Relaxed structures: I4/mcm Ta2B(101) on Cmcm Nb2B3(010)

3 cells of Ta2B(101) on 6 of Nb2B3(010), with [10-1] along [201]; the film is strained by −0.5% and −4.7% in the plane and +1.6% along its normal. The learned potential PET-MAD placed the film on the substrate, for up to three pairs of terminations. DFT then relaxed up to 6 Å on each side of the interface, with the rest of the substrate held and the rest of the film rigid, and the same atoms of each slab alone.

The interface (93 B, 48 Nb and 42 Ta atoms), relaxed in r2SCAN+rVV10:
183
Lattice="3.1233 6.6035 0 -6.2466 6.6035 0 0 0 44.8" pbc="T T F"
Nb -2.341 4.951 6.724
Nb 0.782 4.951 6.724
Nb -5.465 8.253 6.724
Nb -2.341 8.253 6.724
Nb 0.782 8.253 6.724
Nb -2.341 11.555 6.724
B -0.78 3.297 7.423
B -3.903 6.599 7.423
B -0.78 6.599 7.423
B 2.344 6.599 7.423
B -3.903 9.901 7.423
B -0.78 9.901 7.423
B -2.342 3.3 8.364
B 0.781 3.3 8.364
B -5.465 6.601 8.364
B -2.342 6.601 8.364
B 0.781 6.601 8.364
B -2.342 9.903 8.364
Nb -0.781 1.649 9.281
Nb -3.905 4.951 9.281
Nb -0.781 4.951 9.281
Nb 2.342 4.951 9.281
Nb -3.905 8.253 9.281
Nb -0.781 8.253 9.281
B -2.343 3.3 10.162
B 0.78 3.3 10.162
B -5.467 6.601 10.162
B -2.343 6.601 10.162
B 0.78 6.601 10.162
B -2.343 9.903 10.162
B -0.782 3.3 11.058
B -3.905 6.602 11.058
B -0.782 6.602 11.058
B 2.342 6.602 11.058
B -3.905 9.904 11.058
B -0.782 9.904 11.058
Nb 0.781 1.651 11.934
Nb -2.342 4.953 11.934
Nb 0.781 4.953 11.934
Nb -2.342 8.254 11.934
Nb 0.781 8.254 11.934
Nb -2.342 11.556 11.934
B -0.781 3.302 12.845
B -3.904 6.604 12.845
B -0.781 6.604 12.845
B 2.343 6.604 12.845
B -3.904 9.905 12.845
B -0.781 9.905 12.845
B -2.342 3.302 13.808
B 0.781 3.302 13.808
B -5.466 6.604 13.808
B -2.342 6.604 13.808
B 0.781 6.604 13.808
B -2.342 9.905 13.808
Nb -0.781 1.651 14.535
Nb -3.904 4.953 14.535
Nb -0.781 4.953 14.535
Nb 2.343 4.953 14.535
Nb -3.904 8.254 14.535
Nb -0.781 8.254 14.535
Nb -2.342 3.302 16.385
Nb 0.781 3.302 16.385
Nb -5.466 6.604 16.385
Nb -2.342 6.604 16.385
Nb 0.781 6.604 16.385
Nb -2.342 9.905 16.385
B -0.781 1.651 17.112
B -3.904 4.953 17.112
B -0.781 4.953 17.112
B 2.342 4.953 17.112
B -3.904 8.254 17.112
B -0.781 8.254 17.112
B 0.781 1.651 18.075
B -2.342 4.953 18.075
B 0.781 4.953 18.075
B -2.342 8.254 18.075
B 0.781 8.254 18.075
B -2.342 11.556 18.075
Nb -0.781 3.302 18.986
Nb -3.904 6.604 18.986
Nb -0.781 6.604 18.986
Nb 2.343 6.604 18.986
Nb -3.904 9.905 18.986
Nb -0.781 9.905 18.986
B 0.774 1.663 19.878
B -2.33 4.945 19.881
B 0.775 4.951 19.894
B -2.34 8.249 19.871
B 0.789 8.249 19.891
B -2.348 11.556 19.872
B -0.782 1.65 20.787
B -3.894 4.948 20.758
B -0.772 4.949 20.803
B 2.327 4.948 20.777
B -3.911 8.257 20.761
B -0.769 8.253 20.768
Nb -5.476 6.617 21.638
Nb -2.35 9.897 21.632
Nb -2.316 3.292 21.685
Nb 0.765 3.295 21.706
Nb -2.326 6.596 21.655
Nb 0.782 6.598 21.716
B -3.894 4.953 22.532
B 2.318 4.939 22.599
B -3.906 8.253 22.553
B -0.766 8.275 22.575
B -0.777 1.645 22.661
B -0.776 4.933 22.694
B -2.339 8.26 23.423
B -2.358 11.569 23.408
B -5.456 8.241 23.539
B 0.79 8.262 23.526
B -2.295 4.939 23.593
B 0.758 4.935 23.634
Nb -3.858 6.567 24.141
Nb -0.852 10.007 24.166
Nb 2.414 6.528 24.311
Nb -3.921 9.851 24.282
Nb -0.771 6.694 24.361
Nb -0.823 3.23 24.537
Ta 0.708 5.081 26.19
Ta -4.845 7.381 26.318
Ta -2.471 5.42 26.515
Ta -0.587 9.218 26.52
B -0.654 6.89 26.694
B 0.515 2.844 26.769
B -4.703 4.972 26.767
Ta 1.658 7.742 26.856
Ta -3.346 9.899 26.947
Ta -1.279 3.537 28.109
Ta -3.374 12.306 28.149
B -4.111 6.141 28.239
Ta -2.322 7.751 28.191
B 1.066 3.997 28.323
B 0.139 8.53 28.701
Ta 0.009 6.11 28.794
Ta -5.177 8.295 28.801
Ta -1.038 10.523 28.819
Ta -3.404 9.989 30.02
Ta -2.342 5.559 30.053
Ta 1.852 7.764 30.059
B -2.428 3.163 30.257
B 1.775 5.446 30.381
B -3.429 7.662 30.421
Ta -0.037 3.829 30.64
Ta -5.22 6.029 30.629
Ta -1.097 8.225 30.688
Ta 0.056 6.218 31.94
Ta -5.149 8.419 31.94
Ta -0.985 10.62 31.94
B -1.74 4.607 32.242
B 2.425 6.808 32.242
B -2.781 9.009 32.242
Ta -1.819 2.265 32.557
Ta -2.86 6.668 32.557
Ta -3.901 11.07 32.557
Ta 0.024 3.878 33.838
Ta -5.181 6.079 33.838
Ta -1.017 8.28 33.838
B -0.105 1.478 34.001
B -1.146 5.88 34.001
B -2.187 10.283 34.001
Ta -2.942 4.352 34.449
Ta 1.222 6.554 34.449
Ta -3.983 8.755 34.449
Ta -1.681 2.374 35.676
Ta -2.722 6.777 35.676
Ta -3.763 11.179 35.676
B 0.692 3.074 36.148
B -4.514 5.275 36.148
B -0.349 7.476 36.148
Ta -0.559 5.058 36.315
Ta -5.765 7.259 36.315
Ta -1.6 9.46 36.315
Ta -2.91 4.428 37.63
Ta 1.254 6.629 37.63
Ta -3.951 8.83 37.63
B 1.229 4.221 37.664
B -3.977 6.422 37.664
B 0.188 8.623 37.664
Ta -0.602 2.718 38.132
Ta -1.643 7.12 38.132
Ta -2.684 11.523 38.132

The strained slab of I4/mcm Ta2B(101) alone (21 B and 42 Ta atoms), relaxed in r2SCAN+rVV10:
63
Lattice="3.1233 6.6035 0 -6.2466 6.6035 0 0 0 25.6" pbc="T T F"
Ta 0.627 5.023 6.913
Ta -4.578 7.224 6.913
Ta -0.414 9.425 6.913
B 0.621 2.718 7.412
B -4.585 4.919 7.412
Ta -2.338 5.465 7.391
B -0.42 7.12 7.412
Ta 1.826 7.666 7.391
Ta -3.379 9.867 7.391
Ta -1.219 3.409 8.709
Ta -2.26 7.811 8.709
Ta -3.302 12.213 8.709
B 1.15 3.86 8.904
B -4.055 6.061 8.904
B 0.109 8.262 8.904
Ta 0.123 5.989 9.39
Ta -5.083 8.191 9.39
Ta -0.919 10.392 9.39
Ta -2.275 5.535 10.578
Ta 1.889 7.736 10.578
Ta -3.316 9.937 10.578
B -2.284 3.214 10.985
B 1.881 5.415 10.985
B -3.325 7.616 10.985
Ta 0.063 3.773 11.214
Ta -5.143 5.974 11.214
Ta -0.978 8.175 11.214
Ta 0.137 6.157 12.502
Ta -5.069 8.358 12.502
Ta -0.904 10.559 12.502
B -1.659 4.546 12.803
B 2.505 6.747 12.803
B -2.7 8.948 12.803
Ta -1.739 2.204 13.119
Ta -2.78 6.606 13.119
Ta -3.821 11.009 13.119
Ta 0.105 3.817 14.399
Ta -5.101 6.018 14.399
Ta -0.936 8.219 14.399
B -0.024 1.417 14.562
B -1.065 5.819 14.562
B -2.106 10.221 14.562
Ta -2.862 4.291 15.01
Ta 1.303 6.492 15.01
Ta -3.903 8.694 15.01
Ta -1.6 2.313 16.238
Ta -2.641 6.716 16.238
Ta -3.682 11.118 16.238
B 0.772 3.013 16.71
B -4.433 5.214 16.71
B -0.269 7.415 16.71
Ta -0.479 4.997 16.877
Ta -5.684 7.198 16.877
Ta -1.52 9.399 16.877
B 1.309 4.16 18.226
Ta -2.829 4.367 18.191
B -3.896 6.361 18.226
Ta 1.335 6.568 18.191
B 0.268 8.562 18.226
Ta -3.871 8.769 18.191
Ta -0.521 2.657 18.694
Ta -1.562 7.059 18.694
Ta -2.603 11.462 18.694
